Relaxed structures: Fm-3m LiBr(110) on Fd-3m Si(110)

3 cells of LiBr(110) on 3 of Si(110), with [1-1-2] along [1-1-2]; the film is strained by −0.2% and −0.2% in the plane and +0.2% along its normal. The learned potential PET-MAD placed the film on the substrate, for up to three pairs of terminations. DFT then relaxed up to 6 Å on each side of the interface, with the rest of the substrate held and the rest of the film rigid, and the same atoms of each slab alone.

The interface (30 Br, 6 H, 30 Li and 72 Si atoms), relaxed in r2SCAN+rVV10:
138
Lattice="3.8403 5.431 0 -7.6806 5.431 0 0 0 56" pbc="T T F"
H 0.008 2.223 7.023
H -5.749 4.58 7.023
H -1.909 4.58 7.023
H 1.932 4.58 7.023
H -3.832 7.654 7.023
H 0.008 7.654 7.023
Si 0.008 1.355 8.24
Si -5.753 5.451 8.239
Si -1.913 5.451 8.239
Si 1.927 5.451 8.239
Si -3.832 6.786 8.24
Si 0.008 6.786 8.24
Si -3.835 2.723 10.139
Si 0.006 2.723 10.139
Si -5.754 4.077 10.138
Si -1.914 4.077 10.138
Si 1.927 4.077 10.138
Si -3.835 8.154 10.139
Si 0.004 1.359 12.052
Si -5.758 5.435 12.053
Si -1.918 5.435 12.053
Si 1.922 5.435 12.053
Si -3.836 6.79 12.052
Si 0.004 6.79 12.052
Si -3.84 2.716 13.966
Si 0 2.716 13.966
Si -5.76 4.073 13.966
Si -1.92 4.073 13.966
Si 1.92 4.073 13.966
Si -3.84 8.146 13.966
Si 0 1.358 15.887
Si -5.76 5.431 15.887
Si -1.92 5.431 15.887
Si 1.92 5.431 15.887
Si -3.84 6.789 15.887
Si 0 6.789 15.887
Si -3.84 2.716 17.807
Si 0 2.716 17.807
Si -5.76 4.073 17.807
Si -1.92 4.073 17.807
Si 1.92 4.073 17.807
Si -3.84 8.146 17.807
Si 0 1.358 19.727
Si -5.76 5.431 19.727
Si -1.92 5.431 19.727
Si 1.92 5.431 19.727
Si -3.84 6.789 19.727
Si 0 6.789 19.727
Si -3.84 2.716 21.647
Si 0 2.716 21.647
Si -5.76 4.073 21.647
Si -1.92 4.073 21.647
Si 1.92 4.073 21.647
Si -3.84 8.146 21.647
Si 0 1.358 23.567
Si -5.76 5.431 23.567
Si -1.92 5.431 23.567
Si 1.92 5.431 23.567
Si -3.84 6.789 23.567
Si 0 6.789 23.567
Si -3.822 2.705 25.51
Si -0.024 2.694 25.482
Si 1.901 4.05 25.505
Si -5.745 4.077 25.494
Si -1.916 4.078 25.478
Si -3.835 8.16 25.483
Si -0.058 1.345 27.399
Si -1.935 5.42 27.395
Si -5.748 5.542 27.355
Si 0.014 6.727 27.438
Si -3.791 6.857 27.422
Si 1.923 5.344 27.496
Si -3.721 2.944 29.116
Si -1.97 9.441 29.101
Si 1.894 3.648 29.194
Si -0.152 2.52 29.404
Si -1.817 4.247 29.407
Si -3.737 7.951 29.528
Li -0.184 0.552 31.203
Br -5.463 5.303 31.182
Li -2.578 6.188 31.172
Br -0.086 7.45 31.416
Br 1.701 4.409 31.619
Li -1.36 3.204 31.761
Li -4.659 3.901 33.409
Br -0.495 1.502 33.542
Br -1.987 4.938 33.489
Li 0.595 5.839 33.578
Li -5.66 7.829 33.585
Br -3.21 8.447 33.602
Br 1.306 4.113 35.43
Br -5.13 5.819 35.377
Li -2.604 6.767 35.424
Br 0.025 7.651 35.374
Li -3.767 10.312 35.368
Li -1.286 3.159 35.469
Br -0.629 1.335 37.351
Li -4.469 4.05 37.351
Br -1.909 4.955 37.351
Li 0.651 5.86 37.351
Li -5.75 7.671 37.351
Br -3.189 8.576 37.351
Li -1.269 3.145 39.28
Br 1.291 4.05 39.28
Br -5.109 5.86 39.28
Li -2.549 6.766 39.28
Br 0.011 7.671 39.28
Li -3.829 10.386 39.28
Br -0.629 1.335 41.208
Li -4.469 4.05 41.208
Br -1.909 4.955 41.208
Li 0.651 5.86 41.208
Li -5.75 7.671 41.208
Br -3.189 8.576 41.208
Li -1.269 3.145 43.137
Br 1.291 4.05 43.137
Br -5.109 5.86 43.137
Li -2.549 6.766 43.137
Br 0.011 7.671 43.137
Li -3.829 10.386 43.137
Br -0.629 1.333 45.047
Li -4.471 4.056 44.96
Br -1.909 4.954 45.047
Li 0.65 5.866 44.96
Li -5.751 7.677 44.96
Br -3.189 8.575 45.047
Br 1.291 4.054 46.935
Br -5.11 5.865 46.935
Br 0.011 7.675 46.935
Li -1.266 3.153 47.161
Li -2.546 6.774 47.161
Li -3.826 10.395 47.161
Li -4.465 4.057 48.561
Li 0.655 5.867 48.561
Li -5.746 7.677 48.561
Br -0.632 1.338 48.937
Br -1.912 4.959 48.937
Br -3.192 8.579 48.937

The strained slab of Fm-3m LiBr(110) alone (30 Br and 30 Li atoms), relaxed in r2SCAN+rVV10:
60
Lattice="3.8403 5.431 0 -7.6806 5.431 0 0 0 30.72" pbc="T T F"
Br 1.292 3.983 6.668
Br -5.109 5.793 6.668
Br 0.011 7.604 6.668
Li -1.268 3.08 7.042
Li -2.548 6.701 7.042
Li -3.828 10.321 7.042
Li -4.469 3.985 8.445
Li 0.651 5.795 8.445
Li -5.75 7.605 8.445
Br -0.632 1.268 8.67
Br -1.912 4.888 8.67
Br -3.192 8.509 8.67
Li -1.27 3.08 10.636
Br 1.289 3.979 10.554
Br -5.111 5.789 10.554
Li -2.55 6.701 10.636
Br 0.009 7.6 10.554
Li -3.83 10.321 10.636
Br -0.629 1.265 12.465
Li -4.47 3.98 12.465
Br -1.909 4.885 12.465
Li 0.651 5.79 12.465
Li -5.75 7.601 12.465
Br -3.189 8.506 12.465
Li -1.269 3.075 14.394
Br 1.291 3.98 14.394
Br -5.11 5.79 14.394
Li -2.549 6.696 14.394
Br 0.011 7.601 14.394
Li -3.83 10.316 14.394
Br -0.629 1.265 16.322
Li -4.47 3.98 16.322
Br -1.909 4.885 16.322
Li 0.651 5.79 16.322
Li -5.75 7.601 16.322
Br -3.189 8.506 16.322
Li -1.269 3.075 18.251
Br 1.291 3.98 18.251
Br -5.11 5.79 18.251
Li -2.549 6.696 18.251
Br 0.011 7.601 18.251
Li -3.83 10.316 18.251
Li -4.471 3.986 20.075
Li 0.65 5.797 20.075
Li -5.751 7.607 20.075
Br -0.629 1.264 20.161
Br -1.909 4.884 20.161
Br -3.189 8.505 20.161
Br 1.291 3.985 22.049
Br -5.11 5.795 22.049
Br 0.01 7.605 22.049
Li -1.266 3.084 22.276
Li -2.546 6.704 22.276
Li -3.827 10.325 22.276
Li -4.466 3.987 23.675
Li 0.655 5.797 23.675
Li -5.746 7.607 23.675
Br -0.632 1.268 24.052
Br -1.912 4.889 24.052
Br -3.193 8.51 24.052
